Relaxed structures: Fd-3m LaRu2(110) on Fm-3m TiN(100)

2 cells of LaRu2(110) on 9 of TiN(100), with [1-12] along [011]; the film is strained by +1.6% and −4.3% in the plane and +2.5% along its normal. The learned potential PET-MAD placed the film on the substrate, for up to three pairs of terminations. DFT then relaxed up to 6 Å on each side of the interface, with the rest of the substrate held and the rest of the film rigid, and the same atoms of each slab alone.

The strained slab of Fd-3m LaRu2(110) alone (20 La and 40 Ru atoms), relaxed in r2SCAN+rVV10:
60
Lattice="-8.9787 0 0 -2.9929 -8.9787 0 0 0 25.92" pbc="T T F"
Ru -3.394 -0.757 6.529
Ru -6.912 -7.262 6.879
Ru -11.004 -6.487 6.953
Ru -1.338 -2.252 6.965
La -4.502 -4.862 7.736
La -7.82 -4.119 7.785
La -7.198 -0.591 7.752
La -4.449 -8.374 7.927
Ru -8.96 -6.756 8.06
Ru -1.643 -4.406 8.073
Ru -7.636 -8.969 8.535
Ru -3.305 -2.326 8.471
Ru -2.426 -6.842 9.42
Ru -6.59 -6.625 9.418
Ru -9.663 -2.09 9.388
Ru -5.444 -2.375 9.512
Ru -11.882 -8.947 10.682
Ru -6.102 -4.515 10.695
Ru -4.479 -6.641 10.771
Ru -7.631 -2.313 10.778
La -9.055 -5.118 10.859
La -9.029 -8.43 10.992
La -3.033 -3.95 10.984
La -2.909 -0.497 10.953
Ru -6.725 -6.733 12.249
Ru -9.718 -2.244 12.249
Ru -2.273 -6.76 12.256
Ru -5.266 -2.27 12.256
Ru -10.467 -4.508 13.648
Ru -4.481 -0.019 13.648
La -4.507 -8.411 13.671
Ru -8.971 -6.73 13.67
La -4.475 -5.06 13.671
La -7.5 -3.922 13.671
Ru -2.985 -2.24 13.67
La -7.468 -0.571 13.671
Ru -2.262 -6.783 15.022
Ru -6.708 -6.728 15.028
Ru -5.255 -2.293 15.022
Ru -9.701 -2.238 15.028
La -8.981 -8.467 16.318
La -8.908 -5.038 16.321
La -2.995 -3.978 16.318
La -2.922 -0.549 16.321
Ru -4.454 -6.74 16.508
Ru -7.447 -2.251 16.508
Ru -5.941 -4.523 16.602
Ru -8.934 -0.034 16.602
Ru -11.176 -6.796 17.77
Ru -6.718 -6.736 17.771
Ru -5.191 -2.307 17.77
Ru -9.711 -2.247 17.771
Ru -8.94 -6.747 18.892
Ru -2.954 -2.257 18.892
Ru -10.44 -4.527 18.968
Ru -4.454 -0.037 18.968
La -4.765 -8.553 19.308
La -4.087 -4.933 19.347
La -7.758 -4.064 19.308
La -7.08 -0.443 19.347

The interface (20 La, 54 N, 40 Ru and 54 Ti atoms), relaxed in r2SCAN+rVV10:
168
Lattice="-8.9787 0 0 -2.9929 -8.9787 0 0 0 40.32" pbc="T T F"
N -8.977 -5.986 7.37
N -5.984 -5.986 7.37
N -2.992 -5.986 7.37
N -8.977 -2.993 7.37
N -5.984 -2.993 7.37
N -2.992 -2.993 7.37
N -8.977 0 7.37
N -5.984 0 7.37
N -2.991 0 7.37
Ti -10.475 -7.485 7.552
Ti -7.482 -7.485 7.552
Ti -4.489 -7.485 7.552
Ti -7.482 -4.492 7.552
Ti -4.489 -4.492 7.552
Ti -1.496 -4.492 7.552
Ti -7.482 -1.499 7.552
Ti -4.489 -1.499 7.552
Ti -1.496 -1.499 7.552
N -10.475 -7.484 9.533
N -7.482 -7.484 9.533
N -4.49 -7.484 9.533
N -7.482 -4.491 9.533
N -4.49 -4.491 9.533
N -1.497 -4.491 9.533
N -7.483 -1.498 9.533
N -4.49 -1.498 9.533
N -1.497 -1.498 9.533
Ti -8.981 -5.988 9.553
Ti -5.988 -5.988 9.553
Ti -2.995 -5.988 9.553
Ti -8.981 -2.995 9.553
Ti -5.988 -2.995 9.553
Ti -2.995 -2.995 9.553
Ti -5.988 -0.002 9.553
Ti -2.995 -0.002 9.553
Ti -0.002 -0.002 9.553
Ti -10.478 -7.482 11.633
Ti -7.485 -7.482 11.633
Ti -4.492 -7.482 11.633
Ti -7.485 -4.49 11.633
Ti -4.492 -4.49 11.633
Ti -1.499 -4.49 11.633
Ti -7.485 -1.497 11.633
Ti -4.492 -1.497 11.633
Ti -1.499 -1.497 11.633
N -8.979 -5.987 11.663
N -5.986 -5.987 11.663
N -2.993 -5.987 11.663
N -8.979 -2.994 11.663
N -5.986 -2.994 11.663
N -2.993 -2.994 11.663
N -5.986 -0.001 11.663
N -2.993 -0.001 11.663
N -0.001 -0.001 11.663
N -10.477 -7.481 13.73
N -7.478 -7.477 13.742
N -10.471 -4.491 13.749
N -4.491 -4.49 13.749
N -7.488 -1.504 13.729
N -4.485 -1.498 13.738
Ti -11.964 -8.97 13.767
N -4.494 -7.485 13.752
Ti -8.992 -5.992 13.764
Ti -5.972 -5.964 13.755
Ti -2.994 -5.986 13.78
N -7.487 -4.49 13.765
Ti -8.976 -2.998 13.768
Ti -5.984 -2.991 13.788
Ti -2.999 -3.015 13.793
N -1.496 -1.504 13.755
Ti -5.994 -0.007 13.765
Ti -2.997 -0.011 13.752
Ti -10.472 -7.481 15.836
Ti -7.458 -7.457 15.843
Ti -7.502 -1.525 15.818
Ti -4.519 -7.48 15.861
N -8.982 -5.988 15.889
N -5.98 -5.973 15.909
N -2.995 -5.989 15.903
Ti -10.466 -4.481 15.873
Ti -7.491 -4.509 15.883
Ti -4.492 -4.491 15.879
N -8.979 -3.004 15.928
N -5.987 -2.996 15.904
N -2.993 -3 15.911
Ti -4.473 -1.504 15.851
Ti -1.489 -1.513 15.864
N -5.984 -0.009 15.85
N -2.99 -0.009 15.865
N -0.003 -0.007 15.856
N -7.483 -7.499 17.821
Ti -5.987 -0.027 17.842
N -4.487 -7.497 17.927
Ti -9.025 -6.037 17.939
Ti -2.989 -6.028 17.926
Ti -2.979 -3.005 17.92
Ti -6.03 -2.919 17.911
Ti -8.931 -0.013 17.864
Ti -3.01 -0.023 17.915
N -10.482 -7.512 18.014
Ti -5.937 -5.956 18.013
N -7.479 -4.499 17.993
N -7.467 -1.472 17.965
N -1.5 -1.493 17.956
N -4.487 -4.476 18.099
N -1.506 -4.516 18.074
Ti -8.969 -2.975 18.067
N -4.488 -1.496 18.092
Ru -7.48 -7.376 19.787
Ru -4.518 -7.689 19.924
Ru -7.559 -4.705 20.013
Ru -1.267 -1.358 19.983
La -10.486 -8.31 20.692
La -4.681 -4.043 20.745
La -10.415 -4.818 20.761
La -4.179 -0.769 20.817
Ru -8.265 -2.565 20.972
Ru -5.946 -6.386 21.515
Ru -3.551 -6.582 22.193
Ru -8.356 -6.511 22.165
Ru -2.115 -2.275 22.153
Ru -6.566 -1.937 22.445
La -9.058 -0.421 23.527
Ru -9.002 -8.78 23.554
Ru -10.445 -6.658 23.615
Ru -3.018 -4.387 23.597
Ru -4.31 -2.114 23.636
La -6.015 -8.255 23.709
La -8.992 -3.828 23.679
La -5.987 -4.807 23.786
Ru -8.205 -6.624 25.007
Ru -3.691 -6.566 24.979
Ru -2.197 -2.096 24.983
Ru -6.774 -2.028 25.02
Ru -4.441 -8.849 26.409
La -10.452 -8.263 26.431
Ru -5.938 -6.582 26.43
La -10.42 -4.912 26.431
Ru -7.434 -4.36 26.409
La -4.466 -3.774 26.431
Ru -8.93 -2.092 26.43
La -4.435 -0.423 26.431
Ru -8.178 -6.619 27.725
Ru -2.192 -2.129 27.725
Ru -3.715 -6.609 27.78
Ru -6.708 -2.119 27.78
La -5.871 -4.919 29.128
La -8.864 -0.429 29.128
La -5.936 -8.335 29.159
La -8.929 -3.845 29.159
Ru -8.832 -8.852 29.306
Ru -10.34 -6.588 29.254
Ru -2.846 -4.363 29.306
Ru -4.354 -2.099 29.254
Ru -8.204 -6.7 30.547
Ru -3.54 -6.552 30.455
Ru -2.218 -2.211 30.547
Ru -6.533 -2.062 30.455
Ru -5.637 -6.663 31.776
Ru -8.63 -2.174 31.776
Ru -4.342 -8.76 31.856
Ru -7.335 -4.27 31.856
La -10.6 -8.414 32.153
La -4.614 -3.925 32.153
La -10.214 -4.841 32.257
La -4.228 -0.352 32.257
Ru -7.781 -6.469 32.904
Ru -1.795 -1.979 32.904

The strained slab of Fd-3m LaRu2(110) alone (20 La and 40 Ru atoms), relaxed in r2SCAN+rVV10:
60
Lattice="-8.9787 0 0 -2.9929 -8.9787 0 0 0 26.88" pbc="T T F"
Ru -7.724 -6.59 6.928
Ru -1.738 -2.1 6.928
La -10.657 -8.5 7.581
La -10.222 -4.94 7.62
La -4.672 -4.008 7.581
La -4.235 -0.449 7.619
Ru -4.368 -8.91 8.091
Ru -5.609 -6.766 8.088
Ru -7.362 -4.421 8.09
Ru -8.602 -2.279 8.086
Ru -3.45 -6.56 9.191
Ru -6.444 -2.07 9.19
Ru -8.243 -6.856 9.261
Ru -2.258 -2.366 9.261
Ru -8.791 -8.936 10.478
Ru -2.807 -4.446 10.478
Ru -10.295 -6.581 10.569
Ru -4.309 -2.09 10.569
La -5.857 -8.308 10.745
La -5.826 -4.899 10.723
La -8.851 -3.82 10.745
La -8.819 -0.411 10.723
Ru -8.138 -6.611 12.046
Ru -2.152 -2.121 12.046
Ru -3.604 -6.547 12.057
Ru -6.597 -2.058 12.057
Ru -4.35 -8.88 13.445
Ru -7.343 -4.391 13.445
La -10.361 -8.294 13.468
Ru -5.846 -6.612 13.467
La -10.329 -4.943 13.467
La -4.375 -3.805 13.468
Ru -8.839 -2.123 13.467
La -4.343 -0.454 13.467
Ru -8.086 -6.649 14.761
Ru -3.624 -6.639 14.816
Ru -2.101 -2.16 14.761
Ru -6.617 -2.15 14.816
La -5.845 -8.365 16.195
La -5.78 -4.949 16.164
La -8.838 -3.876 16.195
La -8.773 -0.46 16.164
Ru -8.741 -8.883 16.342
Ru -10.248 -6.619 16.29
Ru -2.755 -4.394 16.342
Ru -4.263 -2.129 16.29
Ru -3.449 -6.582 17.491
Ru -6.442 -2.093 17.491
Ru -8.112 -6.731 17.583
Ru -2.127 -2.242 17.583
Ru -5.546 -6.694 18.813
Ru -8.539 -2.204 18.813
Ru -4.251 -8.79 18.892
Ru -7.244 -4.301 18.892
La -10.509 -8.445 19.19
La -4.523 -3.956 19.19
La -10.123 -4.872 19.294
La -4.137 -0.382 19.294
Ru -7.69 -6.5 19.94
Ru -1.704 -2.01 19.94

The interface (20 La, 54 N, 40 Ru and 54 Ti atoms), relaxed in r2SCAN+rVV10:
168
Lattice="-8.9787 0 0 -2.9929 -8.9787 0 0 0 38.4" pbc="T T F"
N -8.977 -5.986 6.665
N -5.984 -5.986 6.665
N -2.992 -5.986 6.665
N -8.977 -2.993 6.665
N -5.984 -2.993 6.665
N -2.992 -2.993 6.665
N -8.977 0 6.665
N -5.984 0 6.665
N -2.991 0 6.665
Ti -10.475 -7.485 6.848
Ti -7.482 -7.485 6.848
Ti -4.489 -7.485 6.848
Ti -7.482 -4.492 6.848
Ti -4.489 -4.492 6.848
Ti -1.496 -4.492 6.848
Ti -7.482 -1.499 6.848
Ti -4.489 -1.499 6.848
Ti -1.496 -1.499 6.848
N -10.475 -7.484 8.829
N -7.482 -7.484 8.829
N -4.49 -7.484 8.829
Ti -8.981 -5.988 8.849
Ti -5.988 -5.988 8.849
Ti -2.995 -5.988 8.849
N -7.482 -4.491 8.829
N -4.49 -4.491 8.829
N -1.497 -4.491 8.829
Ti -8.981 -2.995 8.849
Ti -5.988 -2.995 8.849
Ti -2.995 -2.995 8.849
N -7.483 -1.498 8.829
N -4.49 -1.498 8.829
N -1.497 -1.498 8.829
Ti -5.988 -0.002 8.849
Ti -2.995 -0.002 8.849
Ti -0.002 -0.002 8.849
Ti -10.478 -7.482 10.929
Ti -7.485 -7.482 10.929
Ti -4.492 -7.482 10.929
Ti -7.485 -4.49 10.929
Ti -4.492 -4.49 10.929
Ti -1.499 -4.49 10.929
Ti -7.485 -1.497 10.929
Ti -4.492 -1.497 10.929
Ti -1.499 -1.497 10.929
N -8.979 -5.987 10.959
N -5.986 -5.987 10.959
N -2.993 -5.987 10.959
N -8.979 -2.994 10.959
N -5.986 -2.994 10.959
N -2.993 -2.994 10.959
N -5.986 -0.001 10.959
N -2.993 -0.001 10.959
N -0.001 -0.001 10.959
N -10.473 -7.481 13.047
N -4.495 -7.485 13.046
Ti -8.982 -5.996 13.05
N -7.49 -4.496 13.028
N -4.491 -4.489 13.032
N -1.497 -4.492 13.041
N -7.485 -1.499 13.032
N -4.486 -1.491 13.028
N -1.5 -1.496 13.04
Ti -11.966 -8.977 13.094
Ti -5.987 -8.97 13.051
N -7.485 -7.483 13.062
Ti -5.991 -5.982 13.087
Ti -3.002 -5.989 13.094
Ti -8.975 -2.996 13.066
Ti -5.988 -2.994 13.072
Ti -3.001 -2.992 13.065
Ti -5.985 -0.005 13.087
Ti -10.47 -4.499 15.149
Ti -7.52 -4.52 15.123
Ti -4.472 -4.508 15.143
N -5.988 -2.994 15.136
Ti -7.504 -1.479 15.143
Ti -4.456 -1.468 15.124
Ti -1.509 -1.49 15.148
N -5.983 -8.975 15.199
N -2.996 -8.976 15.192
Ti -10.476 -7.475 15.191
Ti -7.486 -7.483 15.177
Ti -4.492 -7.49 15.19
N -8.987 -5.992 15.2
N -5.988 -5.984 15.193
N -2.995 -5.99 15.194
N -8.986 -2.997 15.165
N -2.991 -2.99 15.166
N -5.988 -0.004 15.194
Ti -5.989 -2.993 17.079
Ti -6.042 -5.909 17.21
Ti -2.94 -5.903 17.204
Ti -8.976 -3.056 17.203
Ti -3.001 -2.932 17.209
Ti -5.936 -0.08 17.213
Ti -0.059 -0.086 17.2
N -10.492 -7.487 17.343
N -7.484 -7.483 17.31
N -4.478 -7.481 17.345
N -7.46 -4.466 17.261
N -1.513 -4.486 17.291
N -4.517 -1.522 17.266
N -1.485 -1.502 17.287
Ti -6.002 -8.972 17.362
Ti -8.967 -5.995 17.372
N -4.496 -4.473 17.366
N -7.483 -1.515 17.369
Ru -7.491 -7.489 19.362
Ru -1.514 -3.004 19.444
Ru -8.928 -5.052 19.687
Ru -3.086 -0.958 19.673
La -10.379 -7.784 19.901
La -4.605 -7.197 19.904
La -4.528 -3.777 19.926
La -7.479 -2.227 19.931
Ru -6.848 -5.394 21.023
Ru -2.191 -5.105 20.985
Ru -0.859 -0.896 20.986
Ru -5.162 -0.61 21.021
La -6.054 -8.104 22.523
Ru -3.012 -7.5 22.467
La -8.959 -6.871 22.532
La -8.996 -3.537 22.488
Ru -6.01 -3.009 22.496
La -3.027 -2.461 22.491
Ru -4.524 -5.299 22.571
Ru -7.494 -0.703 22.566
Ru -2.241 -5.273 23.713
Ru -6.76 -5.224 23.737
Ru -5.268 -0.781 23.731
Ru -0.814 -0.733 23.715
Ru -7.495 -7.512 25.231
Ru -1.51 -3.022 25.231
La -10.482 -8.064 25.253
La -4.528 -6.926 25.253
Ru -8.992 -5.244 25.252
La -4.496 -3.575 25.253
La -7.521 -2.436 25.253
Ru -3.006 -0.755 25.252
Ru -6.784 -5.274 26.614
Ru -2.257 -5.247 26.607
Ru -5.25 -0.758 26.607
Ru -0.798 -0.784 26.614
La -5.966 -8.042 28.088
Ru -2.996 -7.51 28.148
La -9.015 -6.955 28.09
Ru -4.494 -5.252 28.061
La -8.959 -3.553 28.088
Ru -5.989 -3.021 28.148
La -3.029 -2.465 28.09
Ru -7.487 -0.762 28.061
Ru -2.434 -5.405 29.375
Ru -6.567 -5.123 29.372
Ru -5.427 -0.915 29.375
Ru -0.581 -0.634 29.372
Ru -7.474 -7.516 30.674
Ru -8.986 -5.257 30.699
Ru -1.489 -3.026 30.674
Ru -3 -0.768 30.699
La -10.318 -7.955 31.312
La -4.647 -7.06 31.317
La -4.333 -3.466 31.312
La -7.64 -2.571 31.317
Ru -6.789 -5.336 31.777
Ru -2.224 -5.218 31.776
Ru -0.803 -0.847 31.777
Ru -5.217 -0.729 31.776

The strained slab of Fd-3m LaRu2(110) alone (20 La and 40 Ru atoms), relaxed in r2SCAN+rVV10:
60
Lattice="-8.9787 0 0 -2.9929 -8.9787 0 0 0 25.6" pbc="T T F"
La -3.86 -3.218 6.442
La -4.871 -6.902 6.619
La -10.342 -8.112 6.666
La -7.477 -2.857 6.679
Ru -9.285 -5.213 7.032
Ru -7.759 -7.387 7.134
Ru -1.435 -2.916 7.174
Ru -3.066 -0.569 7.219
Ru -6.738 -5.289 8.09
Ru -5.354 -0.867 8.111
Ru -0.704 -0.685 8.085
Ru -2.424 -5.4 8.197
Ru -3.106 -7.514 9.413
Ru -4.598 -5.121 9.356
Ru -5.983 -2.983 9.417
Ru -7.606 -0.832 9.49
La -6.029 -7.983 9.707
La -9.094 -7.031 9.72
La -8.975 -3.617 9.681
La -3.04 -2.442 9.723
Ru -2.332 -5.327 10.941
Ru -5.362 -0.832 10.948
Ru -6.79 -5.174 10.968
Ru -0.773 -0.703 10.967
La -10.537 -8.056 12.394
Ru -7.551 -7.503 12.372
La -4.583 -6.917 12.395
Ru -9.047 -5.236 12.394
La -4.551 -3.566 12.394
Ru -1.565 -3.014 12.372
La -7.576 -2.428 12.395
Ru -3.061 -0.746 12.394
Ru -2.312 -5.239 13.749
Ru -5.305 -0.75 13.749
Ru -6.839 -5.265 13.755
Ru -0.853 -0.776 13.755
La -6.021 -8.034 15.23
La -9.07 -6.946 15.231
Ru -4.549 -5.243 15.202
La -9.014 -3.545 15.23
La -3.084 -2.457 15.231
Ru -7.542 -0.754 15.202
Ru -3.051 -7.502 15.29
Ru -6.044 -3.012 15.29
Ru -2.489 -5.396 16.517
Ru -6.622 -5.115 16.513
Ru -5.482 -0.907 16.517
Ru -0.636 -0.626 16.513
Ru -7.529 -7.507 17.816
Ru -9.041 -5.249 17.84
Ru -1.544 -3.018 17.816
Ru -3.055 -0.759 17.84
La -10.373 -7.947 18.453
La -4.702 -7.051 18.459
La -4.388 -3.458 18.453
La -7.695 -2.562 18.459
Ru -6.844 -5.328 18.918
Ru -2.279 -5.21 18.918
Ru -0.858 -0.838 18.918
Ru -5.272 -0.72 18.918
